Relaxed structures from a DFT study of Gd in place of Hf at the 180° domain wall on (100) in polar orthorhombic (Pca21) Hf0.5Zr0.5O2

They can include metastable forms and reference structures, such as a clean host or a free molecule. Learned potentials proposed many of the starting structures, and made any amorphous part.

The defect with the wall at one place (GdHf31O128Zr32, charge -1), relaxed in r2SCAN+rVV10:
192
Lattice="5.0629 5.039 0 -5.0629 5.039 0 0.1845 -0.3159 42.0486" pbc="T T T"
O -1.256 3.899 0.137
O 3.807 3.899 0.137
O -3.836 6.129 0.504
O 1.227 6.129 0.504
Hf -0.18 2.438 1.152
Hf -0.18 7.477 1.152
Zr -2.665 4.78 1.47
Zr 2.397 4.78 1.47
O -0.999 5.874 2.137
O 4.064 5.874 2.137
O 1.119 3.392 2.497
O 1.12 8.431 2.498
O -1.408 3.43 2.742
O -1.408 8.469 2.742
O -3.469 5.777 3.223
O 1.594 5.777 3.223
Hf -0.158 4.766 3.78
Hf -0.159 9.805 3.78
Zr 2.392 2.392 4.095
Zr 2.392 7.43 4.095
O -0.876 1.384 4.698
O -0.876 6.423 4.698
O 1.124 3.765 5.135
O 1.124 8.804 5.135
O -1.39 3.763 5.354
O 3.672 3.763 5.354
O -3.395 6.445 5.869
O 1.668 6.445 5.869
Hf -0.139 2.398 6.407
Hf -0.139 7.437 6.407
Zr -2.663 4.751 6.727
Zr 2.4 4.751 6.727
O -0.836 5.747 7.294
O 4.227 5.747 7.294
O 1.143 3.364 7.769
O 1.143 8.403 7.769
O -1.376 3.37 7.972
O -1.376 8.408 7.972
O -3.377 5.715 8.495
O 1.686 5.715 8.495
Hf -0.12 4.717 9.032
Hf -0.12 9.756 9.032
Zr 2.413 2.372 9.354
Zr 2.413 7.411 9.354
O -0.832 1.354 9.915
O -0.832 6.393 9.915
O 1.15 3.736 10.393
O 1.15 8.775 10.393
O -1.362 3.723 10.605
O 3.701 3.723 10.604
O -3.377 6.408 11.092
O 1.685 6.408 11.092
Hf -0.111 2.349 11.66
Hf -0.111 7.388 11.66
Zr -2.644 4.727 11.984
Zr 2.418 4.727 11.984
O -0.864 5.731 12.558
O 4.199 5.731 12.558
O 1.169 3.338 13.005
O 1.169 8.377 13.004
O -1.345 3.331 13.243
O -1.346 8.37 13.242
O -3.481 5.76 13.652
O 1.582 5.76 13.652
Hf -0.065 4.658 14.29
Hf -0.065 9.697 14.289
Zr 2.433 2.322 14.61
Zr 2.433 7.361 14.609
O -1.222 5.995 15.247
O 3.84 5.994 15.246
O -3.722 3.786 15.625
O 1.341 3.787 15.628
O -1.153 3.531 15.869
O -1.153 8.569 15.868
O 1.403 1.316 16.231
O 1.403 6.355 16.232
Zr -2.244 4.992 16.922
Zr 2.819 4.991 16.922
Hf 0.258 2.654 17.239
Hf 0.257 7.691 17.238
O -1.4 1.563 17.825
O -1.401 6.602 17.827
O -3.527 3.987 18.249
O 1.536 3.989 18.256
O -0.977 3.976 18.49
O 4.086 3.976 18.486
O 1.052 1.582 18.921
O 1.051 6.62 18.922
Zr -2.23 2.595 19.547
Zr 2.834 2.595 19.547
Hf -4.766 4.971 19.865
Hf 0.297 4.971 19.87
O -1.503 5.944 20.389
O 3.556 5.94 20.386
O -3.513 3.594 20.88
O 1.55 3.591 20.897
O -0.959 3.585 21.102
O -0.96 8.619 21.093
O 1.012 0.936 21.569
O 1.016 5.967 21.576
Zr -2.233 4.941 22.173
Zr 2.838 4.941 22.172
Hf 0.301 2.601 22.503
Hf 0.297 7.632 22.5
O -1.513 1.613 22.978
O -1.517 6.644 22.993
O -3.517 3.953 23.497
O 1.557 3.961 23.543
O -0.969 3.958 23.725
O 4.102 3.969 23.696
O 1.011 1.573 24.207
O 0.984 6.617 24.229
Zr -2.232 2.588 24.789
Zr 2.856 2.578 24.8
Hf -4.78 4.949 25.116
Hf 0.317 4.89 25.147
O 3.548 5.954 25.617
O -1.469 5.944 25.677
O -3.465 3.629 26.091
O 1.543 3.438 26.178
O -1.017 8.667 26.27
O -0.955 3.554 26.369
O 1.071 5.761 26.83
O 0.927 0.834 26.907
Zr -2.262 4.893 27.441
Zr 2.833 4.896 27.426
Gd 0.293 7.574 27.729
Hf 0.292 2.559 27.771
O -1.582 1.609 28.26
O -1.728 6.606 28.319
O 1.549 3.905 28.828
O -3.46 4.013 28.936
O -0.946 3.937 29.007
O 4.042 3.971 29.08
O 0.876 1.597 29.584
O 1.055 6.538 29.634
Zr -2.219 2.542 30.068
Zr 2.801 2.537 30.067
Hf -4.763 4.876 30.41
Hf 0.309 4.873 30.408
O -1.522 5.863 30.941
O 3.535 5.879 30.976
O -3.499 3.494 31.512
O 1.56 3.515 31.49
O -0.953 3.501 31.671
O -0.955 8.543 31.678
O 1.018 0.836 32.183
O 0.98 5.846 32.224
Zr -2.215 4.876 32.691
Zr 2.841 4.883 32.697
Hf 0.319 2.53 33.03
Hf 0.321 7.57 33.029
O -1.496 1.537 33.586
O -1.507 6.577 33.579
O -3.481 3.883 34.12
O 1.58 3.873 34.117
O -0.94 3.89 34.302
O 4.122 3.888 34.306
O 1.02 1.51 34.8
O 1.026 6.553 34.809
Zr -2.2 2.501 35.327
Zr 2.862 2.497 35.324
Hf -4.721 4.845 35.652
Hf 0.344 4.847 35.65
O -1.472 5.838 36.214
O 3.59 5.841 36.216
O -3.468 3.485 36.734
O 1.594 3.485 36.731
O -0.921 3.477 36.941
O -0.922 8.515 36.943
O 1.072 0.818 37.394
O 1.069 5.854 37.397
Zr -2.188 4.857 37.958
Zr 2.875 4.857 37.957
Hf 0.363 2.485 38.277
Hf 0.363 7.524 38.278
O -1.392 1.471 38.867
O -1.392 6.51 38.867
O -3.451 3.818 39.341
O 1.612 3.817 39.34
O -0.916 3.859 39.581
O 4.147 3.859 39.582
O 1.197 1.38 39.957
O 1.198 6.419 39.958
Zr -2.191 2.467 40.585
Zr 2.871 2.466 40.586
Hf -4.68 4.808 40.905
Hf 0.383 4.808 40.904
O -1.029 1.114 41.589
O -1.029 6.152 41.589
O 1.457 3.349 41.944
O 1.457 8.387 41.944

The defect with the wall at one place (GdHf31O128Zr32, charge -1), relaxed in r2SCAN+rVV10:
192
Lattice="5.0629 5.039 0 -5.0629 5.039 0 0.1845 -0.3159 42.0486" pbc="T T T"
O -1.276 3.876 0.102
O 3.787 3.877 0.101
O -3.847 6.13 0.433
O 1.217 6.131 0.432
Hf -0.179 2.449 1.145
Hf -0.179 7.488 1.145
Zr -2.672 4.804 1.452
Zr 2.39 4.805 1.452
O -1.002 5.888 2.08
O 4.058 5.891 2.084
O 1.111 3.43 2.458
O 1.111 8.468 2.457
O -1.411 3.464 2.706
O -1.411 8.502 2.702
O -3.474 5.83 3.161
O 1.588 5.827 3.164
Hf -0.173 4.82 3.768
Hf -0.171 9.856 3.767
Zr 2.379 2.45 4.084
Zr 2.381 7.484 4.088
O -0.868 1.457 4.646
O -0.875 6.501 4.637
O 1.118 3.845 5.099
O 1.12 8.882 5.094
O -1.403 3.829 5.311
O 3.658 3.84 5.308
O -3.406 6.526 5.819
O 1.668 6.526 5.827
Hf -0.143 2.493 6.392
Hf -0.144 7.533 6.392
Zr -2.661 4.846 6.719
Zr 2.395 4.839 6.725
O -0.81 5.814 7.205
O 4.214 5.844 7.246
O 1.134 3.468 7.742
O 1.136 8.51 7.734
O -1.379 3.481 7.934
O -1.384 8.497 7.912
O -3.361 5.848 8.44
O 1.695 5.83 8.476
Hf -0.131 4.839 9.013
Hf 4.941 4.841 9.01
Zr 2.398 2.505 9.351
Zr 2.442 7.539 9.352
O -0.7 1.559 9.839
O -0.881 6.499 9.792
O -3.862 3.933 10.338
O 1.125 3.899 10.411
O 3.639 3.977 10.486
O -1.37 3.869 10.594
O 1.906 6.57 11.102
O -3.304 6.611 11.161
Hf -0.114 2.522 11.649
Gd -0.114 7.539 11.69
Zr -2.654 4.86 11.993
Zr 2.441 4.857 11.978
O -0.749 0.797 12.514
O -0.892 5.726 12.591
O 1.131 3.519 13.053
O -1.367 3.403 13.241
O 1.195 8.633 13.152
O 3.642 3.592 13.327
O 1.65 5.907 13.747
O -3.368 5.918 13.807
Hf -0.14 4.855 14.272
Hf 4.957 4.913 14.303
Zr 2.41 2.554 14.631
Zr 2.385 7.584 14.621
O -0.827 1.542 15.209
O -0.801 6.587 15.187
O -3.926 3.934 15.729
O 1.145 3.923 15.7
O -1.382 3.929 15.871
O 3.692 3.922 15.916
O 1.704 6.614 16.437
O 1.701 1.582 16.453
Hf -0.125 2.564 16.914
Hf -0.122 7.596 16.917
Zr -2.659 4.905 17.249
Zr 2.413 4.905 17.249
O -0.816 0.884 17.835
O -0.819 5.915 17.828
O 1.136 3.545 18.327
O 1.137 8.579 18.335
O -1.375 3.543 18.504
O 3.689 3.546 18.52
O -3.351 5.89 19.066
O 1.709 5.893 19.064
Hf -0.122 4.922 19.542
Hf 4.941 4.922 19.547
Zr 2.41 2.57 19.872
Zr 2.409 7.61 19.872
O -0.812 1.574 20.457
O -0.811 6.612 20.455
O -3.916 3.955 20.949
O 1.147 3.955 20.945
O -1.37 3.954 21.131
O 3.693 3.953 21.137
O 1.704 1.612 21.678
O 1.705 6.651 21.677
Hf -0.113 2.6 22.172
Hf -0.113 7.638 22.173
Zr -2.648 4.941 22.495
Zr 2.416 4.942 22.495
O -0.825 0.926 23.086
O -0.825 5.964 23.085
O 1.149 3.584 23.563
O 1.149 8.622 23.564
O -1.362 3.591 23.769
O 3.701 3.591 23.771
O -3.371 5.942 24.27
O 1.692 5.943 24.27
Hf -0.109 4.969 24.802
Hf 4.953 4.969 24.802
Zr -2.646 2.593 25.123
Zr 2.417 2.593 25.123
O -0.864 1.582 25.735
O -0.864 6.621 25.734
O -3.897 3.976 26.172
O 1.165 3.975 26.172
O -1.348 3.987 26.408
O 3.715 3.987 26.409
O 1.585 1.56 26.83
O 1.585 6.599 26.83
Hf -0.07 2.653 27.431
Hf -0.07 7.692 27.431
Zr -2.632 4.991 27.748
Zr 2.43 4.991 27.748
O -1.219 1.316 28.425
O -1.218 6.355 28.425
O 1.337 3.531 28.791
O 1.337 8.57 28.791
O -1.157 3.784 29.036
O 3.906 3.784 29.036
O -3.656 5.995 29.409
O 1.406 5.995 29.409
Zr -2.249 2.322 30.062
Zr -2.248 7.361 30.062
Hf 0.251 4.659 30.379
Hf 0.251 9.699 30.379
O -1.395 5.762 31.007
O 3.667 5.762 31.007
O 1.53 3.33 31.416
O 1.529 8.369 31.415
O -0.985 3.342 31.661
O -0.985 8.381 31.661
O 1.054 0.695 32.094
O 1.054 5.734 32.094
Zr -2.235 4.727 32.689
Zr 2.828 4.726 32.689
Hf 0.295 2.345 33.008
Hf 0.295 7.384 33.008
O -1.494 6.402 33.572
O 3.569 6.402 33.572
O -3.518 3.72 34.051
O 1.545 3.72 34.051
O -0.968 3.73 34.277
O 4.095 3.73 34.277
O 1.029 1.345 34.733
O 1.029 6.384 34.733
Zr -2.23 2.372 35.322
Zr -2.23 7.41 35.322
Hf -4.757 4.717 35.635
Hf 0.306 4.717 35.635
O -1.482 5.728 36.179
O 3.581 5.728 36.179
O -3.502 3.376 36.681
O 1.561 3.376 36.681
O -0.959 3.374 36.913
O -0.959 8.413 36.913
O 1.05 0.727 37.336
O 1.05 5.766 37.336
Zr -2.217 4.767 37.953
Zr 2.845 4.767 37.953
Hf 0.332 2.386 38.264
Hf 0.332 7.426 38.264
O -1.42 1.381 38.831
O -1.42 6.42 38.83
O -3.49 3.744 39.291
O 1.573 3.744 39.292
O -0.948 3.776 39.549
O 4.115 3.776 39.548
O 1.179 1.308 39.898
O 1.179 6.346 39.898
Zr -2.232 2.409 40.586
Zr 2.831 2.409 40.585
Hf -4.72 4.765 40.887
Hf 0.343 4.765 40.887
O -1.041 6.13 41.55
O -1.04 1.091 41.55
O 1.44 3.336 41.901
O 1.441 8.375 41.901

The defect with the wall at one place (GdHf31O128Zr32, charge -1), relaxed in r2SCAN+rVV10:
192
Lattice="5.0629 5.039 0 -5.0629 5.039 0 0.1845 -0.3159 42.0486" pbc="T T T"
O -1.254 3.899 0.125
O 3.809 3.899 0.125
O -3.834 6.13 0.487
O 1.229 6.13 0.487
Hf -0.18 2.438 1.149
Hf -0.18 7.476 1.148
Zr -2.667 4.779 1.467
Zr 2.396 4.779 1.467
O -0.999 5.872 2.119
O 4.064 5.872 2.119
O 1.119 3.39 2.485
O 1.119 8.429 2.485
O -1.408 3.429 2.729
O -1.408 8.468 2.729
O -3.47 5.776 3.206
O 1.593 5.776 3.206
Hf -0.16 4.764 3.777
Hf -0.16 9.803 3.777
Zr 2.39 2.39 4.092
Zr 2.391 7.429 4.092
O -0.876 1.385 4.681
O -0.876 6.423 4.681
O 1.123 3.765 5.123
O 1.123 8.804 5.122
O -1.391 3.761 5.34
O 3.671 3.761 5.34
O -3.396 6.443 5.853
O 1.667 6.443 5.852
Hf -0.141 2.397 6.403
Hf -0.141 7.436 6.403
Zr -2.663 4.75 6.724
Zr 2.399 4.749 6.724
O -0.835 5.744 7.277
O 4.227 5.744 7.277
O 1.142 3.36 7.757
O 1.143 8.399 7.756
O -1.377 3.369 7.959
O -1.377 8.408 7.958
O -3.378 5.714 8.479
O 1.685 5.713 8.479
Hf -0.121 4.713 9.029
Hf -0.121 9.752 9.028
Zr 2.412 2.37 9.352
Zr 2.413 7.408 9.352
O -0.83 1.354 9.898
O -0.832 6.392 9.898
O 1.15 3.736 10.382
O 1.15 8.775 10.379
O -1.362 3.719 10.592
O 3.7 3.72 10.591
O -3.377 6.406 11.077
O 1.685 6.404 11.076
Hf -0.11 2.346 11.658
Hf -0.111 7.385 11.656
Zr -2.643 4.726 11.982
Zr 2.418 4.724 11.983
O -0.862 5.726 12.542
O 4.198 5.728 12.54
O 1.169 3.333 12.997
O 1.17 8.372 12.988
O -1.345 3.329 13.232
O -1.346 8.366 13.227
O -3.482 5.759 13.635
O 1.579 5.758 13.637
Hf -0.064 4.653 14.29
Hf -0.062 9.688 14.283
Zr 2.432 2.32 14.61
Zr 2.435 7.356 14.607
O -1.223 5.99 15.233
O 3.839 5.984 15.23
O -3.721 3.781 15.602
O 1.343 3.787 15.623
O -1.149 3.525 15.862
O -1.153 8.559 15.852
O 1.399 1.316 16.218
O 1.408 6.351 16.221
Zr -2.249 4.986 16.92
Zr 2.826 4.986 16.918
Hf 0.263 2.652 17.245
Hf 0.256 7.678 17.235
O -1.39 1.555 17.813
O -1.404 6.591 17.825
O -3.537 3.983 18.209
O 1.537 3.995 18.259
O -0.986 3.974 18.488
O 4.087 3.983 18.456
O 1.068 1.578 18.914
O 1.038 6.62 18.93
Zr -2.245 2.608 19.537
Zr -2.211 7.641 19.548
Hf 0.304 4.934 19.89
Hf -4.796 4.999 19.854
O 3.573 6.011 20.401
O -1.444 6.001 20.461
O -3.483 3.673 20.818
O 1.523 3.48 20.906
O -1.033 8.712 21.022
O -0.97 3.599 21.126
O 0.936 0.882 21.641
O 1.088 5.819 21.55
Zr -2.278 4.929 22.191
Zr 2.824 4.933 22.177
Hf 0.275 2.595 22.516
Gd 0.273 7.606 22.471
O -1.585 1.638 23.019
O -1.734 6.635 23.079
O 1.53 3.939 23.567
O -3.479 4.043 23.678
O -0.963 3.971 23.76
O 4.026 4.004 23.83
O 0.866 1.628 24.329
O 1.042 6.567 24.375
Zr -2.236 2.576 24.816
Zr 2.784 2.571 24.816
Hf -4.78 4.911 25.157
Hf 0.29 4.91 25.156
O -1.54 5.897 25.692
O 3.518 5.913 25.726
O 1.54 3.552 26.239
O -3.518 3.531 26.261
O -0.972 3.535 26.417
O -0.973 8.576 26.424
O 0.995 0.871 26.935
O 0.96 5.883 26.974
Zr -2.234 4.91 27.439
Zr 2.823 4.917 27.443
Hf 0.297 2.567 27.778
Hf 0.299 7.607 27.777
O -1.524 1.578 28.33
O -1.535 6.618 28.322
O -3.502 3.919 28.873
O 1.559 3.909 28.87
O -0.959 3.93 29.041
O 4.103 3.929 29.045
O 0.987 1.55 29.559
O 0.991 6.594 29.568
Zr -2.221 2.537 30.07
Zr 2.841 2.533 30.067
Hf -4.747 4.88 30.402
Hf 0.317 4.882 30.401
O -1.519 5.857 30.944
O 3.543 5.859 30.946
O -3.494 3.512 31.492
O 1.569 3.512 31.488
O -0.945 3.502 31.664
O -0.945 8.54 31.665
O 1.011 0.834 32.177
O 1.009 5.871 32.179
Zr -2.211 4.876 32.694
Zr 2.852 4.876 32.694
Hf 0.328 2.532 33.026
Hf 0.328 7.571 33.026
O -1.494 1.539 33.567
O -1.495 6.578 33.567
O -3.478 3.882 34.107
O 1.585 3.881 34.107
O -0.935 3.888 34.292
O 4.128 3.888 34.293
O 1.031 1.51 34.787
O 1.031 6.549 34.788
Zr -2.195 2.499 35.323
Zr 2.868 2.499 35.323
Hf -4.716 4.848 35.648
Hf 0.347 4.848 35.648
O -1.467 5.84 36.2
O 3.595 5.84 36.2
O -3.465 3.484 36.719
O 1.598 3.484 36.719
O -0.917 3.48 36.93
O -0.917 8.519 36.93
O 1.076 0.819 37.379
O 1.076 5.858 37.379
Zr -2.185 4.857 37.956
Zr 2.878 4.857 37.956
Hf 0.366 2.484 38.273
Hf 0.366 7.523 38.273
O -1.39 1.472 38.85
O -1.39 6.511 38.85
O -3.449 3.819 39.327
O 1.614 3.819 39.327
O -0.914 3.858 39.569
O 4.149 3.858 39.569
O 1.202 1.378 39.94
O 1.202 6.417 39.94
Zr -2.191 2.467 40.582
Zr 2.872 2.468 40.582
Hf -4.678 4.809 40.901
Hf 0.385 4.809 40.901
O -1.025 1.116 41.571
O -1.026 6.155 41.571
O 1.459 3.348 41.93
O 1.459 8.387 41.93

The defect with the wall at one place (GdHf31O128Zr32, charge -1), relaxed in r2SCAN+rVV10:
192
Lattice="5.0629 5.039 0 -5.0629 5.039 0 0.1845 -0.3159 42.0486" pbc="T T T"
O -1.263 3.892 0.126
O 3.8 3.892 0.126
O -3.841 6.14 0.473
O 1.222 6.14 0.473
Hf -0.168 2.461 1.152
Hf -0.168 7.5 1.152
Zr -2.659 4.815 1.458
Zr 2.404 4.815 1.458
O -0.999 5.91 2.119
O 4.064 5.91 2.119
O 1.119 3.447 2.482
O 1.119 8.486 2.482
O -1.402 3.477 2.732
O -1.402 8.516 2.732
O -3.466 5.842 3.196
O 1.597 5.842 3.196
Hf -0.162 4.837 3.774
Hf 4.9 4.837 3.774
Zr 2.387 2.461 4.09
Zr 2.387 7.5 4.09
O -0.87 1.469 4.678
O -0.87 6.508 4.678
O 1.125 3.856 5.121
O 1.125 8.894 5.12
O -1.396 3.853 5.336
O 3.667 3.853 5.336
O -3.399 6.542 5.854
O 1.664 6.542 5.854
Hf -0.14 2.51 6.399
Hf -0.14 7.549 6.399
Zr -2.662 4.853 6.723
Zr 2.401 4.853 6.723
O -0.838 0.822 7.27
O -0.838 5.86 7.27
O 1.135 3.487 7.759
O 1.135 8.526 7.758
O -1.379 3.494 7.953
O -1.379 8.532 7.952
O -3.369 5.845 8.483
O 1.694 5.845 8.483
Hf -0.129 4.865 9.022
Hf 4.934 4.865 9.022
Zr 2.407 2.512 9.352
Zr 2.408 7.551 9.352
O -0.817 1.523 9.885
O -0.818 6.561 9.885
O -3.915 3.905 10.381
O 1.147 3.905 10.383
O -1.371 3.894 10.573
O 3.692 3.894 10.571
O -3.365 6.592 11.101
O 1.698 6.591 11.1
Hf -0.114 7.59 11.65
Hf -0.114 2.551 11.651
Zr -2.644 4.893 11.976
Zr 2.418 4.89 11.975
O -0.823 0.867 12.51
O -0.819 5.905 12.51
O 1.154 3.523 13.005
O 1.155 8.563 12.999
O -1.357 3.544 13.209
O 3.704 3.539 13.205
O -3.369 5.895 13.697
O 1.693 5.893 13.695
Hf -0.106 4.915 14.278
Hf 4.955 4.915 14.276
Zr 2.42 2.539 14.608
Zr 2.424 7.576 14.605
O -0.849 1.543 15.154
O -0.86 6.574 15.155
O -3.888 3.932 15.602
O 1.172 3.932 15.618
O 3.718 3.938 15.837
O -1.342 3.936 15.852
O 1.585 1.507 16.269
O 1.591 6.545 16.254
Hf -0.062 2.617 16.909
Hf -0.061 7.655 16.898
Zr -2.622 4.945 17.235
Zr 2.434 4.944 17.238
O -1.198 1.265 17.85
O -1.202 6.31 17.856
O 1.347 3.464 18.245
O 1.335 8.517 18.206
O -1.155 3.738 18.491
O 3.914 3.75 18.456
O 1.418 5.928 18.844
O -3.602 5.929 18.88
Zr -2.25 2.28 19.54
Zr -2.202 7.316 19.546
Hf 0.241 9.682 19.846
Hf 0.283 4.563 19.887
O -1.307 5.769 20.527
O 3.712 5.788 20.463
O 1.566 8.374 20.803
O 1.499 3.135 20.876
O -1.049 8.423 21.035
O -0.985 3.314 21.148
O 1.162 5.536 21.486
O -4.081 5.613 21.63
Zr -2.284 4.644 22.193
Zr 2.841 4.658 22.183
Hf 0.274 2.277 22.506
Gd 0.257 7.272 22.454
O 3.498 6.38 23.047
O -1.728 6.33 23.11
O 1.527 3.653 23.54
O -3.488 3.748 23.664
O -0.962 3.685 23.769
O -1.032 8.754 23.833
O 0.878 1.349 24.323
O 1.057 6.281 24.359
Zr -2.242 2.322 24.82
Zr -2.285 7.353 24.818
Hf 0.28 4.645 25.152
Hf 0.277 9.682 25.153
O -1.531 5.652 25.7
O 3.527 5.665 25.727
O 1.535 3.315 26.233
O 1.541 8.331 26.258
O -0.982 3.294 26.424
O -0.982 8.336 26.43
O -4.071 5.68 26.932
O 0.957 5.656 26.97
Zr -2.237 4.691 27.441
Zr 2.82 4.699 27.442
Hf 0.294 2.338 27.778
Hf 0.295 7.379 27.779
O -1.543 6.404 28.329
O 3.53 6.404 28.334
O -3.513 3.715 28.871
O 1.549 3.704 28.866
O -0.964 3.725 29.043
O -0.966 8.764 29.046
O 0.985 1.352 29.561
O 0.99 6.395 29.569
Zr -2.231 2.353 30.071
Zr -2.233 7.389 30.068
Hf -4.758 4.689 30.403
Hf 0.306 4.691 30.401
O -1.521 5.682 30.945
O 3.541 5.684 30.947
O 1.563 3.345 31.489
O 1.564 8.383 31.493
O -0.956 3.334 31.667
O -0.956 8.373 31.669
O 1 0.674 32.177
O 0.997 5.711 32.179
Zr -2.217 4.729 32.694
Zr 2.845 4.729 32.694
Hf 0.32 2.378 33.026
Hf 0.32 7.417 33.027
O -1.508 1.399 33.57
O -1.509 6.438 33.57
O -3.492 3.75 34.107
O 1.571 3.749 34.106
O -0.944 3.757 34.293
O 4.119 3.757 34.294
O 1.024 1.385 34.789
O 1.025 6.424 34.789
Zr -2.209 2.388 35.323
Zr -2.21 7.427 35.323
Hf -4.731 4.731 35.649
Hf 0.332 4.731 35.649
O -1.474 5.738 36.201
O 3.589 5.738 36.202
O -3.474 3.388 36.72
O 1.589 3.388 36.72
O -0.933 3.384 36.932
O -0.933 8.423 36.933
O 1.06 0.731 37.381
O 1.06 5.77 37.381
Zr -2.194 4.78 37.956
Zr 2.868 4.78 37.956
Hf 0.355 2.406 38.274
Hf 0.355 7.445 38.274
O -1.406 1.4 38.86
O -1.406 6.439 38.86
O -3.469 3.765 39.324
O 1.594 3.765 39.324
O -0.927 3.796 39.571
O 4.136 3.796 39.571
O 1.189 1.334 39.94
O 1.189 6.373 39.94
Zr -2.211 2.426 40.589
Zr 2.852 2.426 40.589
Hf -4.703 4.779 40.895
Hf 0.36 4.779 40.895
O -1.033 1.1 41.585
O -1.032 6.139 41.585
O 1.454 3.35 41.928
O 1.454 8.389 41.928

The defect with the wall at one place (GdHf31O128Zr32, charge -1), relaxed in r2SCAN+rVV10:
192
Lattice="5.0629 5.039 0 -5.0629 5.039 0 0.1845 -0.3159 42.0486" pbc="T T T"
O -1.267 3.894 0.126
O 3.796 3.894 0.126
O -3.844 6.129 0.484
O 1.218 6.129 0.484
Hf -0.187 2.439 1.149
Hf -0.187 7.478 1.149
Zr -2.673 4.784 1.465
Zr 2.39 4.784 1.465
O -1.004 5.874 2.121
O 4.059 5.874 2.121
O 1.113 3.396 2.485
O 1.113 8.435 2.485
O -1.413 3.434 2.73
O -1.413 8.473 2.73
O -3.473 5.783 3.207
O 1.59 5.783 3.207
Hf -0.163 4.771 3.776
Hf -0.164 9.81 3.776
Zr 2.389 2.397 4.093
Zr 2.389 7.436 4.093
O -0.873 1.396 4.682
O -0.873 6.435 4.682
O 1.123 3.776 5.124
O 1.123 8.815 5.124
O -1.392 3.773 5.339
O 3.67 3.773 5.338
O -3.391 6.456 5.858
O 1.672 6.456 5.858
Hf -0.138 2.412 6.402
Hf -0.138 7.451 6.402
Zr -2.659 4.761 6.726
Zr 2.404 4.761 6.726
O -0.825 5.753 7.274
O 4.238 5.753 7.274
O 1.145 3.376 7.762
O 1.145 8.415 7.761
O -1.374 3.382 7.953
O -1.374 8.42 7.953
O -3.36 5.726 8.491
O 1.703 5.726 8.491
Hf -0.115 4.733 9.025
Hf -0.115 9.772 9.025
Zr 2.423 2.388 9.356
Zr 2.423 7.426 9.356
O -0.801 1.39 9.886
O -0.802 6.428 9.886
O 1.16 3.763 10.389
O 1.16 8.802 10.388
O -1.354 3.752 10.574
O 3.709 3.753 10.572
O -3.336 6.445 11.111
O 1.727 6.444 11.11
Hf -0.099 2.387 11.651
Hf -0.099 7.427 11.651
Zr -2.624 4.737 11.983
Zr 2.438 4.736 11.982
O -0.783 5.727 12.508
O 4.278 5.728 12.507
O 1.179 3.344 13.009
O 1.18 8.384 13.007
O -1.337 3.361 13.199
O -1.338 8.396 13.195
O -3.329 5.701 13.725
O 1.732 5.701 13.723
Hf -0.078 4.705 14.28
Hf -0.079 9.744 14.279
Zr 2.454 2.359 14.607
Zr 2.457 7.399 14.61
O -0.779 1.352 15.14
O -0.791 6.382 15.143
O 1.195 3.733 15.627
O 1.2 8.777 15.621
O -1.315 3.715 15.844
O 3.75 3.718 15.823
O -3.332 6.407 16.329
O 1.726 6.397 16.312
Hf -0.062 2.356 16.918
Hf -0.063 7.394 16.906
Zr -2.591 4.726 17.244
Zr 2.46 4.71 17.227
O -0.815 5.75 17.819
O 4.237 5.743 17.798
O 1.213 3.336 18.242
O 1.221 8.371 18.219
O -1.283 3.364 18.497
O -1.303 8.363 18.459
O -3.421 5.75 18.894
O 1.658 5.736 18.862
Hf -0.04 9.707 19.535
Hf -0.016 4.703 19.576
Zr 2.511 7.342 19.849
Zr 2.458 2.317 19.863
O -1.046 1.063 20.528
O -1.136 6.059 20.581
O -3.693 3.764 20.804
O 1.283 3.689 20.864
O 3.813 3.632 21.026
O -1.171 3.562 21.146
O 1.503 6.217 21.331
O 1.439 1.279 21.503
Zr -2.331 4.902 22.211
Zr 2.76 4.934 22.196
Gd 0.159 7.538 22.418
Hf 0.186 2.554 22.454
O -1.476 1.512 23.108
O -1.589 6.457 23.239
O 1.479 3.88 23.485
O -3.539 3.977 23.619
O -0.999 3.883 23.793
O 3.979 3.938 23.842
O 0.913 1.543 24.254
O 1.096 6.459 24.269
Zr -2.273 2.526 24.814
Zr 2.744 2.517 24.809
Hf -4.822 4.881 25.133
Hf 0.233 4.89 25.138
O 3.527 5.898 25.744
O -1.534 5.886 25.75
O -3.57 3.508 26.224
O 1.483 3.539 26.201
O -1.023 3.505 26.431
O -1.024 8.548 26.432
O 0.982 0.859 26.904
O 0.955 5.884 26.933
Zr -2.276 4.88 27.442
Zr 2.782 4.888 27.435
Hf 0.254 2.533 27.765
Hf 0.252 7.575 27.768
O -1.549 1.537 28.336
O -1.555 6.575 28.339
O 1.514 3.874 28.85
O -3.55 3.881 28.859
O -1.002 3.895 29.047
O 4.058 3.898 29.049
O 0.96 1.511 29.546
O 0.965 6.553 29.553
Zr -2.261 2.504 30.067
Zr 2.801 2.503 30.064
Hf -4.787 4.851 30.398
Hf 0.276 4.853 30.395
O -1.548 5.835 30.948
O 3.514 5.836 30.949
O -3.532 3.488 31.484
O 1.53 3.49 31.48
O -0.983 3.476 31.667
O -0.984 8.515 31.668
O 0.98 0.812 32.17
O 0.978 5.849 32.173
Zr -2.245 4.854 32.691
Zr 2.817 4.854 32.691
Hf 0.293 2.508 33.023
Hf 0.293 7.547 33.024
O -1.524 1.513 33.568
O -1.525 6.553 33.568
O -3.511 3.858 34.104
O 1.552 3.857 34.103
O -0.967 3.866 34.294
O 4.096 3.866 34.294
O 1.003 1.488 34.784
O 1.003 6.527 34.785
Zr -2.225 2.479 35.322
Zr 2.838 2.479 35.322
Hf -4.745 4.827 35.647
Hf 0.318 4.827 35.647
O -1.492 5.824 36.201
O 3.57 5.824 36.201
O -3.491 3.468 36.718
O 1.571 3.468 36.718
O -0.944 3.463 36.932
O -0.944 8.502 36.932
O 1.052 0.804 37.377
O 1.051 5.843 37.377
Zr -2.209 4.843 37.955
Zr 2.854 4.843 37.955
Hf 0.343 2.47 38.273
Hf 0.343 7.509 38.273
O -1.41 1.456 38.853
O -1.41 6.495 38.853
O -3.47 3.806 39.327
O 1.593 3.806 39.327
O -0.934 3.845 39.571
O 4.129 3.845 39.571
O 1.183 1.368 39.939
O 1.183 6.407 39.939
Zr -2.21 2.456 40.584
Zr 2.853 2.456 40.584
Hf -4.697 4.8 40.9
Hf 0.366 4.8 40.9
O -1.04 1.11 41.576
O -1.04 6.149 41.576
O 1.446 3.346 41.931
O 1.446 8.385 41.931
